Relaxed structures from a DFT study of W(CH3C(CH2)(CH3)N)((CH3)3CN)(N(CH3)2)2 adsorbed on W(110)

They can include metastable forms and reference structures, such as a clean host or a free molecule. Learned potentials proposed many of the starting structures, and made any amorphous part.

A slab (C12H29N4W101), relaxed in rev-vdW-DF2 with the first 50 atoms held:
146
Lattice="13.7347 0 0 -4.5782 12.9492 0 0 0 27.5" pbc="T T F"
W 0 0 6
W 2.747 0 6
W 5.494 0 6
W 8.241 0 6
W 10.988 0 6
W -0.916 2.59 6
W 1.831 2.59 6
W 4.578 2.59 6
W 7.325 2.59 6
W 10.072 2.59 6
W -1.831 5.18 6
W 0.916 5.18 6
W 3.663 5.18 6
W 6.41 5.18 6
W 9.156 5.18 6
W -2.747 7.769 6
W 0 7.769 6
W 2.747 7.769 6
W 5.494 7.769 6
W 8.241 7.769 6
W -3.663 10.359 6
W -0.916 10.359 6
W 1.831 10.359 6
W 4.578 10.359 6
W 7.325 10.359 6
W 0.916 1.295 8.243
W 3.663 1.295 8.243
W 6.41 1.295 8.243
W 9.157 1.295 8.243
W 11.903 1.295 8.243
W 0 3.885 8.243
W 2.747 3.885 8.243
W 5.494 3.885 8.243
W 8.241 3.885 8.243
W 10.988 3.885 8.243
W -0.916 6.475 8.243
W 1.831 6.475 8.243
W 4.578 6.475 8.243
W 7.325 6.475 8.243
W 10.072 6.475 8.243
W -1.831 9.064 8.243
W 0.916 9.064 8.243
W 3.663 9.064 8.243
W 6.409 9.064 8.243
W 9.157 9.064 8.243
W -2.747 11.654 8.243
W 0 11.654 8.243
W 2.747 11.654 8.243
W 5.494 11.654 8.243
W 8.241 11.654 8.243
W 8.258 -0.001 10.491
W 10.992 0.019 10.471
W -0.906 2.591 10.486
W 1.838 2.585 10.489
W 4.601 2.57 10.5
W 7.34 2.586 10.484
W 10.087 2.617 10.453
W -1.827 5.182 10.491
W 0.921 5.175 10.491
W 3.667 5.177 10.485
W 6.407 5.181 10.481
W 9.154 5.186 10.482
W -0.006 7.745 10.472
W 2.732 7.768 10.491
W 5.492 7.777 10.483
W 8.229 7.777 10.485
W 10.981 7.769 10.485
W -0.914 10.349 10.495
W 1.813 10.353 10.474
W 4.556 10.371 10.492
W 7.292 10.381 10.511
W 10.065 10.365 10.477
W -4.575 12.945 10.48
W -1.815 12.947 10.491
W 0.935 12.936 10.5
W 3.667 1.281 12.646
W 11.914 1.311 12.616
W 5.491 3.904 12.634
W 8.255 3.906 12.626
W 10.987 3.883 12.636
W 4.576 6.464 12.647
W 7.319 6.487 12.643
W -1.884 9.035 12.634
W 3.664 9.044 12.612
W 9.154 9.059 12.634
W -2.765 11.641 12.648
W 0.93 1.292 12.651
W 9.162 1.314 12.671
W 0.01 3.884 12.661
W 2.75 3.88 12.655
W -0.913 6.466 12.653
W 1.82 6.47 12.651
W 10.07 6.474 12.661
W 0.89 9.06 12.708
W 6.422 9.065 12.673
W -0.07 11.596 12.688
W 2.706 11.639 12.723
W 8.248 11.663 12.654
W 6.465 1.329 12.817
W 5.499 11.706 12.946
C 0.554 10.185 14.671
H -0.123 11.11 14.733
N 2.548 11.574 14.704
H 3.219 8.986 14.837
H 6.988 9.346 14.831
W 8.481 0.036 14.926
N 5.478 11.712 14.925
N 6.523 1.499 14.983
H 8.25 11.335 15.001
H 7.799 3.204 15.143
H 6.03 3.579 15.121
H -0.072 9.474 15.245
H 4.965 0.106 15.322
H 11.047 1.707 15.447
H 4.465 1.812 15.424
C 6.805 2.856 15.475
C 1.814 10.567 15.493
C 5.281 1.095 15.66
H 5.391 9.096 15.658
C 6.379 9.559 15.748
C 2.705 9.345 15.756
C 7.73 11.644 15.937
C 6.304 11.075 15.979
H 7.738 12.739 15.994
H 2.105 8.495 16.116
N 9.215 1.195 16.368
C 10.494 1.885 16.38
H 10.345 2.98 16.473
H 3.483 9.577 16.495
H 6.773 2.899 16.578
H 6.935 9.06 16.559
H 5.408 1.088 16.761
H 8.339 11.233 16.759
C 1.408 11.072 16.896
H 0.581 11.787 16.864
H 11.12 1.559 17.236
H 4.652 11.083 17.418
C 5.724 11.326 17.382
H 2.268 11.546 17.398
H 1.088 10.22 17.514
H 7.513 0.923 17.594
C 8.52 1.363 17.631
H 5.849 12.374 17.675
H 8.428 2.433 17.901
H 6.243 10.698 18.122
H 9.07 0.867 18.455

A slab (C12H29N4W101), relaxed in rev-vdW-DF2 with the first 50 atoms held:
146
Lattice="13.7347 0 0 -4.5782 12.9492 0 0 0 27.5" pbc="T T F"
W 0 0 6
W 2.747 0 6
W 5.494 0 6
W 8.241 0 6
W 10.988 0 6
W -0.916 2.59 6
W 1.831 2.59 6
W 4.578 2.59 6
W 7.325 2.59 6
W 10.072 2.59 6
W -1.831 5.18 6
W 0.916 5.18 6
W 3.663 5.18 6
W 6.41 5.18 6
W 9.156 5.18 6
W -2.747 7.769 6
W 0 7.769 6
W 2.747 7.769 6
W 5.494 7.769 6
W 8.241 7.769 6
W -3.663 10.359 6
W -0.916 10.359 6
W 1.831 10.359 6
W 4.578 10.359 6
W 7.325 10.359 6
W 0.916 1.295 8.243
W 3.663 1.295 8.243
W 6.41 1.295 8.243
W 9.157 1.295 8.243
W 11.903 1.295 8.243
W 0 3.885 8.243
W 2.747 3.885 8.243
W 5.494 3.885 8.243
W 8.241 3.885 8.243
W 10.988 3.885 8.243
W -0.916 6.475 8.243
W 1.831 6.475 8.243
W 4.578 6.475 8.243
W 7.325 6.475 8.243
W 10.072 6.475 8.243
W -1.831 9.064 8.243
W 0.916 9.064 8.243
W 3.663 9.064 8.243
W 6.409 9.064 8.243
W 9.157 9.064 8.243
W -2.747 11.654 8.243
W 0 11.654 8.243
W 2.747 11.654 8.243
W 5.494 11.654 8.243
W 8.241 11.654 8.243
W 2.744 0.013 10.473
W 5.496 0.007 10.484
W 1.82 2.604 10.489
W 4.572 2.597 10.49
W 7.318 2.586 10.485
W 10.057 2.575 10.461
W 12.814 2.595 10.487
W -1.831 5.191 10.516
W 0.899 5.199 10.502
W 3.656 5.181 10.489
W 6.406 5.182 10.487
W 9.153 5.162 10.473
W -0.006 7.794 10.489
W 2.744 7.766 10.484
W 5.493 7.766 10.481
W 8.26 7.754 10.5
W 10.982 7.767 10.516
W -3.641 10.344 10.494
W 7.35 10.341 10.497
W -0.908 10.367 10.472
W 1.847 10.363 10.484
W 4.587 10.357 10.485
W 3.662 12.942 10.49
W 6.414 12.941 10.483
W 9.156 12.946 10.475
W 11.903 1.235 12.631
W 0.911 1.297 12.649
W 9.148 1.285 12.64
W 8.24 3.866 12.632
W 4.566 6.467 12.648
W 7.324 6.451 12.633
W 0.979 9.072 12.63
W 6.396 9.051 12.628
W 8.251 11.646 12.64
W -2.751 11.719 12.619
W 0.037 11.699 12.595
W 3.66 1.32 12.652
W 6.406 1.304 12.665
W -0.021 3.847 12.705
W 10.974 3.814 12.655
W 2.722 3.887 12.661
W 5.478 3.876 12.662
W 10.069 6.433 12.73
W 1.809 6.468 12.65
W 3.686 9.062 12.655
W 5.491 11.643 12.656
W 2.768 11.663 12.662
W -0.939 6.517 12.761
W 9.172 9.003 12.836
W -1.786 9.177 12.759
N 11.456 6.171 14.468
C 12.153 3.77 14.566
H -0.433 3.743 14.679
N -1.292 9.366 14.949
N 8.939 8.856 15.019
H 0.84 9.446 14.977
H 11.905 2.847 15.12
W 10.9 8 15.104
H 8.037 6.928 15.192
H 0.138 7.802 15.248
H -2.387 11.191 15.164
H 9.449 10.91 15.312
H -0.62 11.341 15.332
H 9.617 4.269 15.382
C 11.673 4.988 15.392
H 6.913 8.312 15.398
C 0.003 8.868 15.457
H 7.731 10.517 15.518
C 7.935 7.944 15.612
C -1.49 10.694 15.561
C 8.759 10.156 15.709
H -0.017 5.544 15.875
C 10.365 4.63 16.106
C -0.959 5.322 16.405
H 0.097 9.046 16.542
H 9.955 5.505 16.625
H 8.075 7.886 16.707
H -1.589 10.601 16.659
H 10.541 3.833 16.846
H 8.905 10.051 16.793
N 10.905 7.938 16.909
H -1.231 6.185 17.02
H -0.786 4.454 17.06
C -2.796 8.036 18.357
H -3.372 10.148 18.425
H -0.659 7.53 18.473
H -1.001 9.281 18.485
H 8.995 9.012 18.63
H 11.07 5.874 18.722
H 9.405 6.506 18.654
C -1.353 8.3 18.835
C 10.054 9.19 18.866
C 10.429 6.725 18.988
H -1.32 8.302 19.935
H 10.147 9.27 19.959
H 10.421 6.82 20.084

A slab (C12H29N4W101), relaxed in rev-vdW-DF2 with the first 50 atoms held:
146
Lattice="13.7347 0 0 -4.5782 12.9492 0 0 0 27.5" pbc="T T F"
W 0 0 6
W 2.747 0 6
W 5.494 0 6
W 8.241 0 6
W 10.988 0 6
W -0.916 2.59 6
W 1.831 2.59 6
W 4.578 2.59 6
W 7.325 2.59 6
W 10.072 2.59 6
W -1.831 5.18 6
W 0.916 5.18 6
W 3.663 5.18 6
W 6.41 5.18 6
W 9.156 5.18 6
W -2.747 7.769 6
W 0 7.769 6
W 2.747 7.769 6
W 5.494 7.769 6
W 8.241 7.769 6
W -3.663 10.359 6
W -0.916 10.359 6
W 1.831 10.359 6
W 4.578 10.359 6
W 7.325 10.359 6
W 0.916 1.295 8.243
W 3.663 1.295 8.243
W 6.41 1.295 8.243
W 9.157 1.295 8.243
W 11.903 1.295 8.243
W 0 3.885 8.243
W 2.747 3.885 8.243
W 5.494 3.885 8.243
W 8.241 3.885 8.243
W 10.988 3.885 8.243
W -0.916 6.475 8.243
W 1.831 6.475 8.243
W 4.578 6.475 8.243
W 7.325 6.475 8.243
W 10.072 6.475 8.243
W -1.831 9.064 8.243
W 0.916 9.064 8.243
W 3.663 9.064 8.243
W 6.409 9.064 8.243
W 9.157 9.064 8.243
W -2.747 11.654 8.243
W 0 11.654 8.243
W 2.747 11.654 8.243
W 5.494 11.654 8.243
W 8.241 11.654 8.243
W 2.742 -0.001 10.498
W 5.481 0.016 10.503
W 8.24 -0.001 10.484
W 10.996 0.003 10.483
W -0.891 2.572 10.498
W 1.85 2.577 10.496
W 4.603 2.613 10.478
W 7.331 2.597 10.493
W 10.08 2.583 10.483
W -1.824 5.174 10.48
W 0.914 5.18 10.48
W 3.666 5.189 10.482
W 6.419 5.208 10.465
W 9.162 5.174 10.489
W 0.001 7.776 10.477
W 2.739 7.777 10.483
W 5.486 7.777 10.487
W 8.237 7.767 10.485
W 10.988 7.759 10.475
W 10.058 10.349 10.475
W -0.95 10.38 10.503
W 1.805 10.378 10.498
W 4.567 10.365 10.483
W 7.312 10.359 10.484
W -4.551 12.93 10.512
W 11.914 1.3 12.643
W -0.01 3.896 12.64
W 8.272 3.899 12.643
W 2.699 3.954 12.614
W 10.068 6.443 12.643
W 4.578 6.484 12.649
W 7.304 6.452 12.648
W -1.839 9.012 12.607
W 9.122 9.019 12.614
W 0.912 9.055 12.639
W 6.375 9.056 12.649
W 8.179 11.64 12.634
W 2.746 11.657 12.641
W 3.698 1.326 12.747
W 6.476 1.292 12.684
W 9.173 1.306 12.651
W 5.493 3.895 12.678
W 11.002 3.876 12.657
W -0.918 6.459 12.652
W 1.823 6.504 12.652
W 3.649 9.07 12.653
W 5.477 11.653 12.653
W 0.99 1.312 12.829
W -0.05 11.668 12.794
W -2.843 11.555 12.859
N 5.212 2.338 14.005
W 2.842 0.059 14.888
N -2.995 11.477 14.879
N 1.081 1.454 15.032
H 9.553 8.795 15.017
N 0.045 11.608 14.993
H 6.152 0.116 15.108
H 2.193 3.259 15.142
H 8.095 10.884 15.16
H 2.141 11.372 15.228
H 13.247 0.063 15.259
H 0.738 9.621 15.292
H -1.038 9.811 15.291
H 0.427 3.451 15.355
H 3.707 4.214 15.357
H -2.458 8.828 15.444
C 5.104 2.497 15.502
H 5.404 4.666 15.522
C 1.333 12.085 15.515
H 12.792 1.746 15.593
C 1.3 2.803 15.579
C -0.105 10.276 15.603
C -0.143 0.99 15.711
H 7.146 3.214 15.756
C 4.649 3.928 15.844
C 10.284 9.162 15.77
H 7.037 1.46 15.917
C -3.606 10.676 15.991
C 4.082 1.455 16.075
C 6.511 2.396 16.132
C 8.599 10.863 16.145
H 1.329 12.138 16.622
H 3.363 2.003 16.709
H 1.418 2.772 16.681
H 10.039 8.626 16.702
H 8.189 9.991 16.676
H -0.067 10.34 16.708
H 8.322 11.755 16.715
H 0.032 0.849 16.796
H 4.604 0.785 16.783
H 4.517 4.023 16.934
H 6.425 2.5 17.225
C -2.948 11.102 17.317
H -1.89 10.82 17.366
H -3.028 12.195 17.449
H -3.463 10.632 18.169

A slab (C12H29N4W101), relaxed in rev-vdW-DF2 with the first 50 atoms held:
146
Lattice="13.7347 0 0 -4.5782 12.9492 0 0 0 27.5" pbc="T T F"
W 0 0 6
W 2.747 0 6
W 5.494 0 6
W 8.241 0 6
W 10.988 0 6
W -0.916 2.59 6
W 1.831 2.59 6
W 4.578 2.59 6
W 7.325 2.59 6
W 10.072 2.59 6
W -1.831 5.18 6
W 0.916 5.18 6
W 3.663 5.18 6
W 6.41 5.18 6
W 9.156 5.18 6
W -2.747 7.769 6
W 0 7.769 6
W 2.747 7.769 6
W 5.494 7.769 6
W 8.241 7.769 6
W -3.663 10.359 6
W -0.916 10.359 6
W 1.831 10.359 6
W 4.578 10.359 6
W 7.325 10.359 6
W 0.916 1.295 8.243
W 3.663 1.295 8.243
W 6.41 1.295 8.243
W 9.157 1.295 8.243
W 11.903 1.295 8.243
W 0 3.885 8.243
W 2.747 3.885 8.243
W 5.494 3.885 8.243
W 8.241 3.885 8.243
W 10.988 3.885 8.243
W -0.916 6.475 8.243
W 1.831 6.475 8.243
W 4.578 6.475 8.243
W 7.325 6.475 8.243
W 10.072 6.475 8.243
W -1.831 9.064 8.243
W 0.916 9.064 8.243
W 3.663 9.064 8.243
W 6.409 9.064 8.243
W 9.157 9.064 8.243
W -2.747 11.654 8.243
W 0 11.654 8.243
W 2.747 11.654 8.243
W 5.494 11.654 8.243
W 8.241 11.654 8.243
W 5.485 0.011 10.523
W 8.209 0.023 10.501
W 10.974 0.011 10.483
W 13.721 0 10.477
W -0.909 2.592 10.482
W 1.844 2.569 10.497
W 4.581 2.588 10.507
W 7.311 2.595 10.523
W 10.075 2.597 10.467
W -1.819 5.176 10.482
W 0.946 5.158 10.507
W 3.686 5.175 10.497
W 6.425 5.198 10.46
W 9.168 5.176 10.476
W -2.737 7.762 10.492
W 0.007 7.759 10.482
W 2.747 7.763 10.482
W 5.49 7.782 10.477
W 8.251 7.777 10.484
W -0.908 10.35 10.476
W 10.069 10.347 10.484
W 1.825 10.354 10.467
W 4.563 10.369 10.483
W 7.321 10.362 10.486
W -1.843 12.929 10.46
W 0.853 1.288 12.629
W 11.864 1.281 12.649
W 8.286 3.891 12.632
W 11 3.876 12.643
W -0.916 6.475 12.649
W 4.564 6.536 12.629
W 7.374 6.516 12.574
W 0.928 9.056 12.643
W 3.663 9.107 12.649
W -2.77 11.594 12.574
W 0.01 11.609 12.633
W 5.55 11.615 12.623
W 3.596 1.226 12.724
W 9.147 1.28 12.692
W -0.013 3.885 12.656
W 5.536 3.971 12.724
W 1.827 6.486 12.656
W 10.098 6.48 12.656
W -1.827 9.038 12.656
W 6.422 9.073 12.654
W 9.16 9.062 12.667
W 8.237 11.64 12.654
W 2.758 11.668 12.692
W 2.733 3.893 12.92
W 6.411 1.295 13.073
C 7.932 0.22 14.474
H 9.041 0.517 14.609
H 3.439 12.024 14.61
H 1.33 1.85 14.84
W 4.487 2.654 14.82
H 4.183 5.898 14.84
N 3.223 0.891 14.899
N 5.723 4.438 14.899
N 2.843 3.814 14.955
H 1.283 0.044 15.067
N 6.081 1.53 15.107
H 7.629 3.538 15.059
H 5.868 6.55 15.065
H 0.133 12.347 15.058
H 0.103 4.191 15.154
H 1.568 6.267 15.153
C 1.825 0.978 15.318
H 7.619 5.322 15.267
C 5.17 5.725 15.317
H -1.55 11.757 15.267
C 7.068 4.386 15.481
C -0.854 12.59 15.481
C 7.169 0.762 15.728
H 8.697 2.325 16.004
H 1.629 11.751 16.017
C 0.591 3.909 16.11
C 2.066 4.362 16.112
C 1.995 5.902 16.11
H 0.449 2.838 16.276
H 2.956 6.396 16.277
H 1.726 1.118 16.413
H 5.006 5.772 16.412
C 8.119 1.604 16.597
H 7.026 4.262 16.581
C 2.116 12.539 16.604
H -0.75 12.672 16.581
H 0.044 4.443 16.901
H 1.305 6.237 16.899
H 8.841 0.932 17.084
H 2.992 12.086 17.092
H 7.559 2.138 17.379
C 2.746 3.883 17.407
H 1.428 12.893 17.385
H 2.756 2.782 17.458
H 3.785 4.245 17.459
H 2.216 4.255 18.298
